Relaxed structures from a DFT study of interstitial H at the double Shockley stacking fault (6,2) on (0001) in SiC (P63mc); 4H polytype

They can include metastable forms, forms that only their symmetry keeps from distorting, and reference structures, such as a clean host or a free molecule. Many lattices were held, and may come from another functional. Learned potentials proposed many of the starting structures, and made any amorphous part.

A periodic cell with the fault and a point defect at one site (144 C, 1 H and 144 Si atoms, charge +1), relaxed in r2SCAN:
289
Lattice="9.2277 -5.3276 0 0 10.6552 0 -1.538 0.8879 30.1994" pbc="T T T"
Si 4.625 -2.671 0.013
Si 7.687 -2.655 0.01
Si 6.176 0.004 0.011
Si 1.539 2.671 0.019
Si 4.622 2.674 0.011
Si 7.683 2.659 0.012
Si 0.009 5.334 0.009
Si 3.07 5.332 0.009
Si 6.132 5.331 0.01
Si 1.543 7.976 0.03
Si 3.207 0.011 0.061
Si 9.111 5.336 0.05
C 4.617 -2.663 1.893
C 7.692 -2.66 1.892
C 3.085 -0.002 1.905
C 6.157 0.003 1.893
C 1.54 2.666 1.894
C 4.615 2.667 1.893
C 7.69 2.665 1.893
C 0.004 5.334 1.891
C 3.076 5.333 1.891
C 6.15 5.33 1.893
C 1.54 8.008 1.891
C -0.006 10.654 1.902
Si 7.679 -4.431 2.541
Si 3.086 -1.779 2.542
Si 6.155 -1.773 2.534
Si 1.538 0.895 2.531
Si 4.629 0.898 2.543
Si 7.693 0.89 2.534
Si 0.001 3.557 2.532
Si 3.078 3.557 2.532
Si 6.153 3.556 2.534
Si 1.54 6.217 2.531
Si 4.614 6.217 2.534
Si -0.006 8.878 2.54
C 7.69 -4.437 4.421
C 3.078 -1.774 4.421
C 6.153 -1.773 4.419
C 1.539 0.889 4.414
C 4.616 0.891 4.422
C 7.691 0.89 4.418
C 0.002 3.555 4.417
C 3.077 3.555 4.417
C 6.153 3.554 4.419
C 1.539 6.221 4.416
C 4.615 6.218 4.419
C 0.001 8.881 4.42
Si 1.539 2.667 5.048
Si 0.001 5.331 5.05
Si 3.077 5.331 5.049
Si 4.617 -2.663 5.052
Si 7.692 -2.659 5.051
Si 0.001 0.003 5.051
Si 3.077 0.002 5.051
Si 6.155 0.002 5.052
Si 4.615 2.669 5.052
Si 7.69 2.665 5.052
Si 6.152 5.33 5.052
Si 1.539 7.994 5.053
C 4.615 -2.661 6.93
C 7.691 -2.66 6.93
C 0.001 0.003 6.929
C 3.076 0.003 6.929
C 6.153 0.003 6.93
C 1.538 2.666 6.927
C 4.614 2.667 6.93
C 7.69 2.667 6.93
C 0.001 5.331 6.929
C 3.076 5.331 6.928
C 6.152 5.331 6.93
C 1.539 7.995 6.93
Si 6.153 -3.549 7.567
Si 1.538 -0.885 7.566
Si 4.615 -0.885 7.566
Si 7.691 -0.885 7.566
Si 0.001 1.779 7.566
Si 3.076 1.779 7.566
Si 6.152 1.779 7.567
Si 1.539 4.442 7.565
Si 4.614 4.443 7.566
Si 7.69 4.443 7.566
Si 0 7.106 7.567
Si 3.077 7.106 7.566
C 6.152 -3.549 9.453
C 1.538 -0.885 9.453
C 4.614 -0.885 9.453
C 7.69 -0.885 9.453
C 0 1.778 9.453
C 3.076 1.778 9.453
C 6.152 1.779 9.454
C 1.538 4.442 9.453
C 4.614 4.443 9.453
C 7.69 4.442 9.453
C 0 7.106 9.453
C 3.076 7.106 9.453
Si 4.614 -2.661 10.082
Si 7.69 -2.661 10.082
Si 0 0.003 10.082
Si 3.076 0.003 10.082
Si 6.152 0.003 10.082
Si 1.538 2.666 10.082
Si 4.614 2.666 10.082
Si 7.69 2.666 10.082
Si 0.001 5.33 10.082
Si 3.076 5.33 10.082
Si 6.152 5.33 10.082
Si 1.538 7.994 10.082
C 4.614 -2.662 11.965
C 7.69 -2.662 11.965
C 0 0.002 11.965
C 3.076 0.002 11.965
C 6.152 0.002 11.965
C 1.539 2.666 11.965
C 4.614 2.665 11.965
C 7.69 2.665 11.965
C 0.001 5.329 11.965
C 3.076 5.329 11.965
C 6.152 5.329 11.965
C 1.538 7.993 11.965
Si 7.69 -4.438 12.593
Si 3.076 -1.774 12.593
Si 6.152 -1.774 12.593
Si 1.538 0.89 12.593
Si 4.614 0.89 12.593
Si 7.69 0.889 12.593
Si 0.001 3.553 12.593
Si 3.077 3.553 12.593
Si 6.152 3.553 12.593
Si 1.539 6.217 12.593
Si 4.614 6.217 12.593
Si 0 8.881 12.593
C 7.69 -4.439 14.479
C 3.076 -1.775 14.479
C 6.152 -1.775 14.479
C 1.538 0.889 14.479
C 4.614 0.889 14.479
C 7.69 0.889 14.479
C 0.001 3.553 14.479
C 3.077 3.553 14.479
C 6.152 3.552 14.479
C 1.538 6.216 14.479
C 4.614 6.216 14.479
C 0 8.88 14.479
Si 6.152 -3.551 15.104
Si 1.538 -0.887 15.104
Si 4.614 -0.887 15.104
Si 7.69 -0.887 15.104
Si 0 1.777 15.104
Si 3.077 1.777 15.104
Si 6.152 1.776 15.104
Si 1.539 4.441 15.104
Si 4.615 4.44 15.104
Si 7.69 4.441 15.104
Si 0 7.104 15.104
Si 3.076 7.104 15.104
C 6.152 -3.552 16.992
C 1.538 -0.888 16.992
C 4.614 -0.888 16.992
C 7.69 -0.888 16.992
C 0 1.776 16.992
C 3.076 1.776 16.992
C 6.152 1.776 16.992
C 1.538 4.44 16.992
C 4.614 4.44 16.992
C 7.69 4.44 16.992
C 0 7.103 16.992
C 3.076 7.104 16.992
Si 4.614 -2.664 17.615
Si 7.69 -2.664 17.616
Si 0 0 17.615
Si 3.076 0 17.616
Si 6.152 0 17.615
Si 1.538 2.664 17.616
Si 4.614 2.664 17.616
Si 7.69 2.663 17.615
Si 0 5.327 17.616
Si 3.076 5.328 17.616
Si 6.152 5.328 17.616
Si 1.538 7.991 17.615
C 4.614 -2.664 19.505
C 7.69 -2.664 19.506
C -0.001 -0.001 19.505
C 3.075 -0.001 19.506
C 6.151 -0.001 19.505
C 1.538 2.663 19.506
C 4.613 2.663 19.506
C 7.689 2.663 19.505
C 0 5.327 19.506
C 3.076 5.327 19.505
C 6.151 5.327 19.506
C 1.538 7.99 19.505
Si 7.689 -4.44 20.126
Si 6.151 -1.776 20.126
Si 1.537 0.887 20.126
Si 4.613 0.887 20.126
Si 7.689 0.887 20.126
Si 0 3.551 20.127
Si 3.075 3.551 20.127
Si 6.151 3.551 20.126
Si 1.538 6.214 20.126
Si 4.613 6.215 20.126
Si -0.001 8.878 20.125
Si 3.075 8.878 20.126
C 6.151 -1.776 22.018
C 1.537 0.887 22.018
C 4.613 0.887 22.018
C 7.689 0.886 22.017
C -0.001 3.551 22.018
C 3.075 3.551 22.018
C 6.151 3.55 22.017
C 1.537 6.214 22.017
C 4.613 6.215 22.018
C 7.688 6.215 22.018
C -0.001 8.878 22.017
C 3.075 8.878 22.017
Si 4.613 -0.889 22.642
Si 7.689 -0.889 22.643
Si -0.001 1.775 22.641
Si 3.076 1.775 22.641
Si 6.151 1.774 22.642
Si 1.537 4.438 22.643
Si 4.613 4.439 22.642
Si 7.688 4.438 22.639
Si -0.001 7.1 22.639
Si 3.075 7.102 22.642
Si 6.15 7.103 22.641
Si 1.538 9.766 22.639
C 4.613 -0.889 24.541
C 7.689 -0.89 24.543
C -0.001 1.774 24.541
C 3.077 1.775 24.54
C 6.152 1.774 24.541
C 1.537 4.437 24.543
C 4.614 4.438 24.541
C 7.689 4.437 24.538
C 0 7.098 24.537
C 3.075 7.101 24.541
C 6.149 7.103 24.539
C 1.538 9.765 24.538
Si 1.541 0.886 25.149
Si 7.685 6.215 25.148
Si 0 8.871 25.142
Si 6.151 -1.777 25.158
Si 4.615 0.886 25.157
Si 7.689 0.886 25.158
Si 0 3.55 25.16
Si 6.151 3.549 25.157
Si 3.076 3.55 25.158
Si 1.538 6.213 25.158
Si 4.612 6.214 25.157
Si 3.077 8.877 25.156
C 1.54 0.881 27.049
C 7.685 6.21 27.046
C 0 8.862 27.038
C 6.151 -1.778 27.054
C 4.616 0.886 27.052
C 7.691 0.885 27.053
C 0.001 3.547 27.059
C 3.078 3.549 27.054
C 6.152 3.548 27.052
C 1.537 6.213 27.053
C 4.612 6.213 27.051
C 3.077 8.876 27.052
Si -0.003 10.629 27.598
Si 7.685 -2.666 27.675
Si 3.083 -0.006 27.671
Si 6.155 -0.001 27.679
Si 1.544 2.662 27.674
Si 4.615 2.66 27.681
Si 7.688 2.66 27.674
Si 0 5.326 27.681
Si 3.074 5.327 27.679
Si 6.144 5.322 27.672
Si 1.542 7.988 27.674
Si 4.615 7.988 27.68
H 0.046 1.145 29.433
C -0.009 0.04 29.534
C 4.617 -2.665 29.578
C 7.687 -2.675 29.584
C 3.108 -0.013 29.573
C 6.165 0.006 29.577
C 1.545 2.651 29.585
C 4.615 2.663 29.578
C 7.7 2.688 29.576
C 0.002 5.327 29.578
C 3.066 5.333 29.577
C 6.122 5.316 29.573
C 1.534 8.013 29.576

A periodic cell with the fault and a point defect at one site (144 C, 1 H and 144 Si atoms, charge +1), relaxed in r2SCAN:
289
Lattice="9.2277 -5.3276 0 0 10.6552 0 -1.538 0.8879 30.1994" pbc="T T T"
Si 4.617 -2.665 0.004
Si 7.693 -2.665 0.004
Si 0.003 -0.002 0.004
Si 3.079 -0.002 0.004
Si 6.155 -0.002 0.004
Si 1.541 2.662 0.004
Si 4.617 2.662 0.004
Si 7.693 2.662 0.004
Si 0.003 5.326 0.004
Si 3.079 5.326 0.004
Si 6.155 5.326 0.004
Si 1.541 7.99 0.004
C 4.617 -2.666 1.892
C 7.693 -2.666 1.892
C 0.003 -0.002 1.892
C 3.079 -0.002 1.892
C 6.155 -0.002 1.892
C 1.541 2.662 1.892
C 4.617 2.662 1.892
C 7.693 2.662 1.892
C 0.003 5.326 1.892
C 3.079 5.325 1.892
C 6.155 5.326 1.892
C 1.541 7.989 1.892
Si 7.693 -4.442 2.521
Si 3.079 -1.778 2.521
Si 6.155 -1.778 2.521
Si 1.541 0.886 2.521
Si 4.617 0.886 2.521
Si 7.693 0.886 2.521
Si 0.003 3.55 2.521
Si 3.079 3.55 2.521
Si 6.155 3.549 2.521
Si 1.541 6.213 2.521
Si 4.617 6.213 2.521
Si 0.003 8.877 2.521
C 7.693 -4.442 4.417
C 3.079 -1.778 4.417
C 6.155 -1.779 4.417
C 1.541 0.886 4.417
C 4.617 0.885 4.417
C 7.693 0.885 4.417
C 0.003 3.549 4.417
C 3.079 3.549 4.417
C 6.155 3.549 4.417
C 1.541 6.213 4.417
C 4.617 6.213 4.417
C 0.003 8.877 4.417
Si 4.617 -2.666 5.036
Si 7.693 -2.666 5.036
Si 0.003 -0.002 5.036
Si 3.079 -0.002 5.036
Si 6.154 -0.003 5.036
Si 1.541 2.661 5.036
Si 4.616 2.661 5.036
Si 7.693 2.661 5.036
Si 0.003 5.325 5.036
Si 3.078 5.325 5.036
Si 6.155 5.325 5.036
Si 1.541 7.989 5.036
C 4.615 -2.665 6.928
C 7.692 -2.666 6.928
C 0.002 -0.002 6.928
C 3.077 -0.002 6.929
C 6.153 -0.002 6.928
C 1.54 2.661 6.929
C 4.615 2.661 6.928
C 7.691 2.662 6.927
C 0.002 5.325 6.928
C 3.077 5.325 6.928
C 6.154 5.325 6.927
C 1.54 7.99 6.927
Si 6.154 -3.554 7.551
Si 1.54 -0.89 7.552
Si 4.614 -0.889 7.554
Si 7.691 -0.89 7.552
Si 0.002 1.774 7.553
Si 3.077 1.774 7.554
Si 6.153 1.774 7.552
Si 1.54 4.436 7.555
Si 4.616 4.438 7.552
Si 7.692 4.438 7.552
Si 0.002 7.101 7.551
Si 3.078 7.101 7.552
C 6.153 -3.553 9.449
C 6.153 1.774 9.45
C 0.001 7.101 9.449
C 3.077 7.101 9.45
C 4.613 -0.889 9.456
C 7.69 -0.889 9.45
C 0.001 1.774 9.455
C 3.077 1.774 9.456
C 1.539 4.434 9.457
C 4.615 4.438 9.45
C 7.692 4.438 9.453
C 1.539 9.765 9.454
Si 7.689 -2.664 10.067
Si 3.075 -0.001 10.07
Si 6.153 -0.001 10.068
Si 1.539 2.657 10.073
Si 4.617 2.663 10.068
Si 7.691 2.661 10.066
Si 0 5.326 10.067
Si 3.078 5.325 10.068
Si 6.152 5.326 10.067
Si 1.54 7.987 10.065
Si 4.616 7.988 10.066
Si 0.001 10.653 10.066
C 7.689 -2.663 11.961
C 3.072 -0.002 11.982
C 6.152 -0.001 11.961
C 1.538 2.652 11.988
C 4.617 2.663 11.962
C 7.689 2.661 11.958
C 0.001 5.328 11.959
C 3.077 5.325 11.961
C 6.153 5.326 11.96
C 1.54 7.987 11.96
C 4.617 7.988 11.958
C -0.002 10.65 11.975
Si 6.151 -1.775 12.584
Si 1.529 0.872 12.56
Si 4.622 0.891 12.584
Si 7.69 0.887 12.582
Si -0.006 3.558 12.58
Si 3.085 3.554 12.585
Si 6.155 3.552 12.584
Si 1.54 6.211 12.583
Si 4.616 6.213 12.582
Si 7.681 6.219 12.58
Si -0.002 8.866 12.575
Si 3.082 8.866 12.575
C 7.684 -4.437 14.471
C 6.154 -1.773 14.475
C 1.551 0.916 14.527
C 4.629 0.89 14.474
C 7.691 0.892 14.473
C -0.005 3.58 14.469
C 3.088 3.57 14.473
C 6.16 3.556 14.475
C 1.542 6.215 14.475
C 4.621 6.215 14.473
C -0.005 8.867 14.467
C 3.099 8.862 14.465
Si 6.144 -3.545 15.109
Si 4.625 -0.885 15.11
Si 7.68 -0.872 15.109
Si -0.085 1.85 15.1
Si 3.152 1.827 15.109
Si 6.165 1.783 15.109
Si 1.544 4.448 15.11
Si 4.629 4.449 15.109
Si 7.69 4.442 15.11
Si -0.001 7.087 15.109
Si 3.086 7.084 15.109
Si 1.553 9.625 15.098
H 1.408 0.704 15.609
C 6.154 -3.552 16.991
C 4.619 -0.89 16.99
C 7.691 -0.886 16.991
C -0.001 1.78 16.98
C 3.081 1.778 16.986
C 6.155 1.776 16.992
C 1.541 4.442 16.99
C 4.618 4.44 16.992
C 7.69 4.438 16.99
C 0.002 7.102 16.991
C 3.08 7.102 16.991
C 1.542 9.761 16.977
Si 4.617 -2.665 17.626
Si 7.684 -2.659 17.629
Si 3.09 -0.004 17.624
Si 6.156 0.002 17.626
Si 1.541 2.674 17.624
Si 4.623 2.667 17.63
Si 7.692 2.662 17.626
Si 0.001 5.327 17.626
Si 3.081 5.327 17.627
Si 6.153 5.329 17.626
Si 1.54 7.978 17.63
Si -0.01 10.65 17.625
C 4.616 -2.664 19.505
C 7.693 -2.664 19.506
C 0.004 0 19.5
C 3.077 0 19.501
C 6.154 0 19.506
C 1.54 2.663 19.502
C 4.616 2.664 19.507
C 7.692 2.664 19.505
C 0.002 5.328 19.506
C 3.078 5.327 19.506
C 6.155 5.328 19.506
C 1.541 7.992 19.505
Si 7.691 -4.44 20.138
Si 3.079 -1.776 20.138
Si 6.153 -1.775 20.139
Si 1.541 0.888 20.136
Si 4.617 0.888 20.138
Si 7.692 0.888 20.139
Si 0.002 3.553 20.138
Si 3.078 3.552 20.138
Si 6.155 3.552 20.139
Si 1.54 6.214 20.139
Si 4.616 6.215 20.139
Si 0.002 8.878 20.138
C 7.692 -4.44 22.017
C 3.078 -1.775 22.017
C 6.154 -1.776 22.018
C 1.54 0.888 22.015
C 4.615 0.888 22.017
C 7.691 0.888 22.018
C 0.002 3.552 22.018
C 3.077 3.552 22.018
C 6.153 3.552 22.018
C 1.54 6.216 22.018
C 4.616 6.216 22.018
C 0.002 8.88 22.017
Si 6.154 -3.552 22.655
Si 1.54 -0.888 22.654
Si 4.616 -0.888 22.655
Si 7.692 -0.888 22.655
Si 0.002 1.776 22.654
Si 3.077 1.776 22.654
Si 6.153 1.776 22.655
Si 1.539 4.44 22.655
Si 4.615 4.44 22.655
Si 7.691 4.439 22.655
Si 0.001 7.104 22.655
Si 3.078 7.104 22.655
C 6.154 -3.553 24.542
C 1.54 -0.888 24.542
C 4.616 -0.889 24.543
C 7.692 -0.889 24.543
C 0.003 1.775 24.542
C 3.078 1.775 24.542
C 6.154 1.775 24.543
C 1.54 4.439 24.543
C 4.616 4.439 24.543
C 7.692 4.439 24.543
C 0.002 7.103 24.542
C 3.078 7.103 24.543
Si 7.693 -4.441 25.171
Si 3.078 -1.777 25.171
Si 6.155 -1.777 25.171
Si 1.54 0.887 25.171
Si 4.616 0.887 25.171
Si 7.692 0.887 25.171
Si 0.003 3.551 25.171
Si 3.078 3.551 25.171
Si 6.154 3.551 25.171
Si 1.541 6.215 25.171
Si 4.616 6.215 25.171
Si 0.003 8.879 25.171
C 7.692 -4.441 27.054
C 3.078 -1.777 27.055
C 6.154 -1.777 27.055
C 1.541 0.887 27.055
C 4.616 0.887 27.055
C 7.692 0.887 27.055
C 0.003 3.551 27.055
C 3.079 3.551 27.055
C 6.154 3.551 27.055
C 1.541 6.215 27.055
C 4.616 6.215 27.055
C 0.003 8.878 27.055
Si 4.616 -2.665 27.688
Si 7.692 -2.665 27.688
Si 0.003 -0.001 27.688
Si 3.079 -0.001 27.688
Si 6.154 -0.001 27.688
Si 1.541 2.663 27.688
Si 4.617 2.663 27.688
Si 7.693 2.663 27.688
Si 0.003 5.327 27.688
Si 3.079 5.326 27.688
Si 6.154 5.327 27.688
Si 1.541 7.99 27.688
C 4.617 -2.665 29.58
C 7.693 -2.665 29.58
C 0.003 -0.001 29.58
C 3.079 -0.002 29.58
C 6.155 -0.001 29.58
C 1.541 2.662 29.58
C 4.617 2.662 29.58
C 7.693 2.662 29.58
C 0.003 5.326 29.58
C 3.079 5.326 29.58
C 6.155 5.326 29.58
C 1.541 7.99 29.58

A periodic cell with the fault and a point defect at one site (144 C, 1 H and 144 Si atoms, charge +1), relaxed in r2SCAN:
289
Lattice="9.2277 -5.3276 0 0 10.6552 0 -1.538 0.8879 30.1994" pbc="T T T"
Si 4.615 -2.665 0.008
Si 7.691 -2.665 0.008
Si 0.002 -0.002 0.008
Si 3.077 -0.001 0.008
Si 6.153 -0.002 0.008
Si 1.54 2.662 0.008
Si 4.615 2.663 0.008
Si 7.691 2.662 0.008
Si 0.002 5.326 0.008
Si 3.077 5.326 0.008
Si 6.153 5.326 0.008
Si 1.539 7.99 0.008
C 4.617 -2.667 1.893
C 7.693 -2.667 1.893
C 3.079 -0.003 1.894
C 6.155 -0.003 1.893
C 1.541 2.661 1.893
C 4.617 2.661 1.893
C 7.693 2.661 1.893
C 0.003 5.325 1.894
C 3.079 5.325 1.893
C 6.155 5.325 1.894
C 1.541 7.988 1.893
C 0.003 10.652 1.893
Si 6.155 -1.779 2.523
Si 1.541 0.885 2.523
Si 4.617 0.885 2.523
Si 7.693 0.885 2.523
Si 0.003 3.548 2.523
Si 3.079 3.549 2.523
Si 6.155 3.549 2.523
Si 1.541 6.212 2.523
Si 4.617 6.212 2.523
Si 7.693 6.213 2.523
Si 0.003 8.876 2.523
Si 3.079 8.876 2.523
C 6.155 -1.78 4.417
C 1.541 0.884 4.417
C 4.617 0.884 4.416
C 7.693 0.884 4.416
C 0.003 3.547 4.417
C 3.079 3.548 4.416
C 6.155 3.547 4.416
C 1.541 6.211 4.417
C 4.617 6.211 4.416
C 7.693 6.211 4.417
C 0.003 8.875 4.417
C 3.079 8.875 4.416
Si 7.693 -2.668 5.037
Si 3.079 -0.004 5.036
Si 6.155 -0.004 5.036
Si 1.541 2.659 5.037
Si 4.617 2.66 5.036
Si 7.693 2.659 5.037
Si 0.003 5.323 5.037
Si 3.079 5.323 5.036
Si 6.155 5.323 5.036
Si 1.541 7.987 5.037
Si 4.617 7.987 5.036
Si 0.003 10.651 5.036
C 7.691 -2.669 6.926
C 3.078 -0.006 6.926
C 6.154 -0.005 6.926
C 1.54 2.659 6.926
C 4.616 2.658 6.926
C 7.692 2.658 6.926
C 0.002 5.322 6.926
C 3.077 5.322 6.926
C 6.153 5.322 6.926
C 1.54 7.986 6.926
C 4.616 7.986 6.926
C 0.002 10.65 6.926
Si 4.616 -0.894 7.551
Si 7.691 -0.893 7.552
Si 0.002 1.77 7.551
Si 3.078 1.77 7.551
Si 6.154 1.77 7.552
Si 1.54 4.434 7.552
Si 4.615 4.434 7.551
Si 7.691 4.434 7.551
Si 0.002 7.098 7.552
Si 3.078 7.097 7.552
Si 6.153 7.097 7.551
Si 1.54 9.761 7.551
C 4.617 -0.896 9.449
C 7.691 -0.894 9.45
C 0.001 1.769 9.449
C 3.078 1.768 9.448
C 6.153 1.768 9.45
C 1.539 4.433 9.449
C 4.613 4.432 9.448
C 7.69 4.432 9.449
C 3.077 7.096 9.45
C 6.153 7.095 9.448
C 1.54 9.759 9.449
C 0.001 7.097 9.45
Si 7.69 -2.671 10.062
Si 3.08 -0.009 10.063
Si 6.153 -0.007 10.068
Si 1.541 2.657 10.062
Si 4.615 2.656 10.066
Si 7.691 2.656 10.068
Si 0.001 5.321 10.066
Si 3.077 5.32 10.068
Si 6.151 5.318 10.063
Si 1.54 7.983 10.068
Si 4.615 7.983 10.067
Si 0.001 10.646 10.062
C 7.689 -2.674 11.959
C 3.082 -0.013 11.957
C 6.152 -0.01 11.963
C 1.541 2.654 11.959
C 4.614 2.653 11.96
C 7.69 2.653 11.962
C 0.001 5.32 11.962
C 3.076 5.318 11.963
C 6.147 5.314 11.957
C 1.539 7.981 11.962
C 4.615 7.981 11.961
C 0.001 10.644 11.958
Si 6.15 -1.785 12.581
Si 1.548 0.872 12.558
Si 4.616 0.879 12.584
Si 7.689 0.878 12.584
Si 0.001 3.545 12.565
Si 3.08 3.543 12.581
Si 6.151 3.539 12.581
Si 1.54 6.206 12.584
Si 4.613 6.206 12.584
Si 7.681 6.2 12.557
Si 0.001 8.866 12.58
Si 3.078 8.866 12.582
C 6.15 -1.786 14.476
C 1.555 0.863 14.465
C 4.613 0.878 14.479
C 7.691 0.875 14.479
C 0.001 3.529 14.474
C 3.08 3.542 14.476
C 6.151 3.539 14.475
C 1.538 6.202 14.479
C 4.616 6.206 14.479
C 7.672 6.19 14.463
C 0.001 8.866 14.475
C 3.079 8.866 14.475
Si -0.003 1.709 14.935
Si 4.612 -0.896 15.104
Si 7.678 -0.896 15.101
Si 3.085 1.774 15.105
Si 6.152 1.766 15.103
Si 1.553 4.432 15.101
Si 4.618 4.432 15.104
Si 7.687 4.414 15.096
Si 0.001 7.09 15.104
Si 3.077 7.093 15.104
Si 6.143 7.101 15.105
Si 1.543 9.742 15.096
H 0.045 2.72 16.367
C 1.541 -0.88 16.984
C 4.616 -0.89 16.993
C 7.689 -0.895 16.999
C 0 1.832 17.036
C 3.084 1.772 16.998
C 6.157 1.777 16.992
C 1.542 4.431 17
C 4.617 4.438 16.993
C 7.694 4.45 16.984
C 0.002 7.1 16.992
C 3.074 7.104 16.993
C 6.145 7.1 16.998
Si 3.084 -0.003 17.629
Si 6.149 0.005 17.628
Si 4.627 2.666 17.629
Si 7.695 2.662 17.624
Si 0.002 5.329 17.633
Si 3.083 5.332 17.628
Si 6.149 5.325 17.629
Si 1.537 7.989 17.624
Si 4.605 7.994 17.629
Si 0.005 10.629 17.609
Si 7.621 -2.643 17.685
Si 1.614 2.684 17.692
C 4.613 -2.66 19.512
C 7.681 -2.656 19.537
C 0.002 0.023 19.486
C 3.078 0.002 19.51
C 6.152 0.005 19.511
C 1.548 2.671 19.541
C 4.617 2.668 19.512
C 7.692 2.67 19.505
C 0.001 5.331 19.512
C 3.078 5.332 19.511
C 6.153 5.33 19.51
C 1.538 7.997 19.506
Si 7.685 -4.437 20.148
Si 3.076 -1.773 20.144
Si 1.546 0.889 20.149
Si 4.615 0.893 20.145
Si 7.69 0.894 20.143
Si 6.154 3.555 20.144
Si 1.54 6.221 20.143
Si 4.615 6.22 20.145
Si 0.001 8.886 20.133
Si 6.14 -1.765 20.157
Si 0 3.562 20.155
Si 3.09 3.563 20.159
C 7.691 -4.437 22.024
C 3.075 -1.773 22.024
C 6.149 -1.77 22.031
C 1.538 0.89 22.025
C 4.613 0.892 22.024
C 7.69 0.893 22.022
C 0 3.557 22.029
C 3.079 3.558 22.032
C 6.153 3.556 22.023
C 1.539 6.22 22.022
C 4.615 6.219 22.024
C 0.001 8.889 22.015
Si 6.152 -3.548 22.663
Si 1.538 -0.885 22.661
Si 4.611 -0.883 22.665
Si 7.689 -0.882 22.664
Si 0 1.779 22.663
Si 3.077 1.78 22.663
Si 6.152 1.78 22.661
Si 1.539 4.445 22.664
Si 4.617 4.445 22.665
Si 7.69 4.443 22.661
Si 0 7.109 22.657
Si 3.077 7.107 22.661
C 6.153 -3.549 24.549
C 1.538 -0.886 24.547
C 4.613 -0.885 24.55
C 7.69 -0.885 24.549
C 0 1.778 24.548
C 3.076 1.778 24.549
C 6.151 1.779 24.548
C 1.538 4.443 24.549
C 4.615 4.442 24.55
C 7.69 4.442 24.547
C 0 7.108 24.544
C 3.077 7.106 24.548
Si 7.69 -4.438 25.177
Si 3.076 -1.774 25.178
Si 6.152 -1.773 25.178
Si 1.538 0.889 25.177
Si 4.614 0.89 25.178
Si 7.69 0.891 25.176
Si 0 3.554 25.177
Si 3.077 3.554 25.178
Si 6.153 3.554 25.178
Si 1.538 6.219 25.176
Si 4.615 6.218 25.178
Si 0 8.882 25.177
C 7.691 -4.439 27.059
C 3.076 -1.775 27.059
C 6.152 -1.775 27.059
C 1.538 0.888 27.059
C 4.614 0.889 27.059
C 7.691 0.889 27.058
C 0 3.552 27.059
C 3.077 3.552 27.059
C 6.153 3.552 27.059
C 1.538 6.217 27.058
C 4.615 6.216 27.059
C 0 8.88 27.058
Si 4.614 -2.663 27.693
Si 7.69 -2.664 27.693
Si 0.001 0 27.693
Si 3.077 0 27.693
Si 6.153 0.001 27.693
Si 1.539 2.664 27.693
Si 4.615 2.664 27.693
Si 7.691 2.664 27.693
Si 0.001 5.328 27.692
Si 3.076 5.328 27.693
Si 6.153 5.328 27.693
Si 1.538 7.992 27.693
C 4.615 -2.665 29.583
C 7.691 -2.665 29.583
C 0.002 -0.001 29.583
C 3.077 -0.001 29.583
C 6.154 -0.001 29.582
C 1.54 2.662 29.582
C 4.615 2.663 29.583
C 7.691 2.662 29.583
C 0.001 5.326 29.582
C 3.077 5.327 29.582
C 6.153 5.326 29.582
C 1.539 7.99 29.583
